Relaxed crystal structures

YMn4Si2 (Cmmm), relaxed in r2SCAN:
{"group": "Cmmm", "cell": {"a": 3.895, "b": 14.03, "c": 3.99}, "sites": [["Y", "2a", 0, 0, 0], ["Mn", "4i", 0, 0.3134, 0], ["Mn", "4j", 0, 0.1883, 0.5], ["Si", "4j", 0, 0.4143, 0.5]]}
